Relaxed surfaces of LiAgSe2 (P21/c)

Miller indices refer to the conventional cell with roughly a = 6.7 Å, b = 7.8 Å, c = 6.5 Å, beta = 107.0°. A slab's termination, or an adsorbate's site, needn't be the most stable one. Unless it was free, the lattice is the bulk crystal's, which may come from another functional.

A (010) slab (8 Ag, 8 Li and 16 Se atoms), relaxed in r2SCAN+rVV10 with the first 14 atoms held:
32
Lattice="6.5236 0 0 -2.0418 6.3967 0 0 0 28.5654" pbc="T T F"
Ag 5.965 1.627 11.328
Li 1.675 4.863 11.325
Se 1.571 0.255 11.515
Se 4.833 0.255 13.12
Ag 2.703 1.627 13.307
Li 4.937 4.863 13.31
Se 0.804 3.25 13.503
Se 3.678 3.146 15.062
Li -0.455 1.533 15.256
Ag 1.779 4.77 15.259
Se -0.351 6.142 15.446
Se 2.911 6.142 17.051
Li 2.807 1.533 17.241
Ag -1.483 4.77 17.238
Se 1.207 0.474 6.776
Ag 0.929 5.161 7.532
Se 2.073 2.528 7.691
Li 5.593 1.382 7.827
Ag -1.552 5.237 9.06
Se 2.58 6.087 9.245
Se 0.095 3.168 9.335
Li 3.041 1.568 9.924
Se 4.3 3.5 10.976
Se 0.181 2.897 17.589
Li 1.441 4.829 18.641
Se 4.387 3.229 19.23
Se 1.902 0.309 19.321
Ag 6.034 1.159 19.505
Li -1.111 5.015 20.738
Se 2.409 3.869 20.874
Ag 3.553 1.235 21.033
Se 3.274 5.923 21.789

A (010) slab (8 Ag, 8 Li and 16 Se atoms), relaxed in r2SCAN+rVV10 with the first 14 atoms held:
32
Lattice="6.5236 0 0 -2.0418 6.3967 0 0 0 28.5192" pbc="T T F"
Li 2.807 1.533 11.321
Ag -1.483 4.77 11.318
Se 0.416 3.146 11.515
Se 4.066 3.25 13.073
Ag 5.965 1.627 13.27
Li 1.675 4.863 13.267
Se 1.571 0.255 13.457
Se 4.833 0.255 15.062
Ag 2.703 1.627 15.249
Li 4.937 4.863 15.252
Se 0.804 3.25 15.446
Se 3.678 3.146 17.004
Li -0.455 1.533 17.198
Ag 1.779 4.77 17.201
Se 3.362 5.972 6.285
Li 4.038 3.809 7.369
Se 0.566 0.574 7.619
Ag 1.628 5.832 8.068
Se 3.244 2.014 8.817
Se -0.679 5.077 8.838
Li 5.666 1.672 9.652
Ag 2.498 4.045 10.003
Se 2.905 6.183 11.218
Se -0.357 6.183 17.301
Ag -0.764 4.045 18.516
Li 2.404 1.672 18.867
Se -0.018 2.014 19.702
Se 2.582 5.077 19.681
Ag -1.633 5.832 20.451
Se 3.828 0.574 20.9
Li 0.776 3.809 21.15
Se 0.1 5.972 22.234

A (110) slab (12 Ag, 12 Li and 24 Se atoms), relaxed in r2SCAN+rVV10 with the first 20 atoms held:
48
Lattice="6.5236 0 0 -2.0418 10.1356 0 0 0 29.0313" pbc="T T F"
Se 2.911 1.729 11.908
Li 4.027 4.25 12.162
Li -0.367 9.401 12.264
Se -1.238 6.693 12.388
Se 1.636 5.418 13.291
Li 0.765 2.71 13.415
Li 2.895 7.861 13.517
Se 6.053 0.246 13.771
Ag 3.923 1.258 14.717
Ag -0.263 6.29 14.674
Se 4.898 3.578 14.788
Se 0.749 9.137 14.784
Se 2.024 2.434 15.852
Ag 2.999 4.755 15.923
Se 4.131 7.011 15.857
Ag -1.381 9.858 15.966
Se 0.869 5.766 16.869
Li 1.985 8.287 17.124
Li -0.367 3.302 17.226
Se 5.286 0.594 17.35
Se 1.786 2.52 6.808
Li -0.192 1.123 7.627
Li 1.475 4.828 7.859
Se 3.64 1.525 7.992
Se -0.435 6.33 8.623
Li 4.869 3.891 8.938
Li 0.589 8.752 8.984
Se -1.657 9.821 9.592
Ag 1.797 2.354 9.661
Ag 3.976 7.383 9.669
Se 2.844 5.095 9.905
Se -0.369 2.992 10.905
Ag 5.046 0.73 10.991
Ag 0.652 5.838 10.96
Se 2.09 8.507 10.986
Li -1.132 6.8 18.146
Se -0.233 9.171 18.107
Li 2.693 1.374 18.186
Se 4.545 4.583 19.407
Ag 4.043 9.748 19.558
Ag 5.116 2.099 20.116
Se 1.242 2.55 20.098
Ag 2.074 5.007 20.163
Se 2.291 7.608 20.381
Se -0.338 5.863 20.613
Ag -0.118 8.659 20.806
Se 2.899 1.103 21.053
Se 3.912 8.544 21.836

A (011) slab (12 Ag, 12 Li and 24 Se atoms), relaxed in r2SCAN+rVV10 with the first 20 atoms held:
48
Lattice="6.7146 0 0 1.9837 10.0217 0 0 0 28.7626" pbc="T T F"
Se 6.61 0.159 11.812
Li 5.338 2.687 12.127
Li 3.132 7.739 12.075
Se 4.496 5.334 12.223
Se 2.982 1.608 13.186
Li 2.14 4.255 13.282
Li 6.33 9.225 13.334
Se 7.583 6.782 13.598
Ag 5.459 5.813 14.507
Ag 1.027 0.755 14.567
Se 6.591 2.994 14.564
Se 3.974 8.443 14.629
Se 5.618 0.093 15.721
Ag 4.467 2.333 15.718
Se 3.504 4.666 15.656
Ag 2.019 7.297 15.777
Se 6.61 6.327 16.687
Li 1.148 3.885 16.951
Li 5.338 8.855 17.003
Se 2.512 1.48 17.099
Se 6.477 9.115 7.32
Li 3.14 1.024 7.776
Li 7.034 6.792 7.82
Se 4.963 5.357 8.18
Li 4.462 7.965 8.524
Se 0.752 0.806 8.667
Li 6.308 3.215 8.881
Ag 7.437 9.651 9.61
Ag 3.06 4.637 9.659
Se 1.97 6.886 9.715
Se 3.97 2.315 9.775
Ag 6.46 6.213 10.81
Ag 1.982 1.179 10.884
Se 0.972 4.013 10.906
Se 5.523 8.563 10.853
Li 0.254 0.184 17.831
Li 4.307 5.626 17.869
Se 3.15 7.842 18.016
Ag 7.674 7.386 19.384
Se 1.864 4.694 19.481
Se 4.033 3.619 19.559
Se 5.188 0.073 19.708
Ag 2.571 1.003 19.679
Ag 7.227 2.86 20.572
Ag 3.799 8.383 20.581
Se 5.77 6.819 21.005
Se 0.338 0.391 21.25
Se 5.098 4.58 21.446

A (120) slab (16 Ag, 16 Li and 32 Se atoms), relaxed in r2SCAN+rVV10 with the first 26 atoms held:
64
Lattice="6.5236 0 0 2.44 15.016 0 0 0 27.7559" pbc="T T F"
Se 2.856 11.93 11.512
Se 5.286 4.511 11.567
Se 4.011 8.45 11.653
Li 4.027 2.13 12.161
Li 2.895 5.986 12.246
Ag 1.881 9.717 12.212
Ag 7.481 13.416 12.194
Se 1.636 3.606 12.84
Se 5.351 14.683 12.754
Se 6.506 11.203 12.895
Se 7.273 7.609 13.021
Li 0.765 1.091 13.852
Ag 6.261 4.886 13.858
Ag 5.143 8.681 13.898
Li 4.115 12.475 13.904
Se 4.131 5.957 14.735
Se 4.898 2.364 14.861
Se 3.244 9.96 14.916
Se 8.493 13.899 15.002
Ag 2.999 3.85 15.544
Li 1.985 7.58 15.51
Ag 3.923 0.15 15.561
Li 7.377 11.436 15.595
Se 0.869 5.117 16.103
Se 2.024 1.636 16.244
Se 6.118 9.056 16.189
Se 5.517 9.688 7.601
Li 1.336 1.113 7.862
Se 6.128 2.968 8.233
Ag 4.502 11.931 8.152
Se 2.832 13.828 8.264
Se 4.161 6.658 8.433
Ag 3.225 9.329 8.793
Ag 3.962 4.089 8.855
Li 5.185 0.754 9.248
Se 6.237 13.593 9.234
Se 7.159 9.332 9.337
Li 8.058 11.838 9.34
Se 2.296 5.79 9.567
Se 2.763 2.058 9.736
Ag 0.669 3.247 10.528
Li 5.953 6.97 10.532
Ag 4.143 14.391 10.478
Li 5.338 10.547 10.774
Se 6.188 0.552 11.597
Se 5.215 13.015 16.159
Li 6.065 3.019 16.982
Li 5.451 6.597 17.224
Ag 4.21 10.32 17.228
Ag 3.177 14.192 17.278
Se 2.117 11.508 18.02
Se 2.583 7.777 18.189
Li 3.345 1.728 18.416
Se 4.244 4.234 18.419
Li 6.219 12.812 18.508
Se 7.607 14.989 18.522
Ag 7.442 9.477 18.901
Ag 1.655 4.238 18.963
Se 7.243 6.909 19.323
Se 5.276 10.599 19.523
Se 4.488 14.754 19.492
Ag 0.378 1.635 19.604
Li 3.544 12.454 19.894
Se 5.887 3.879 20.155
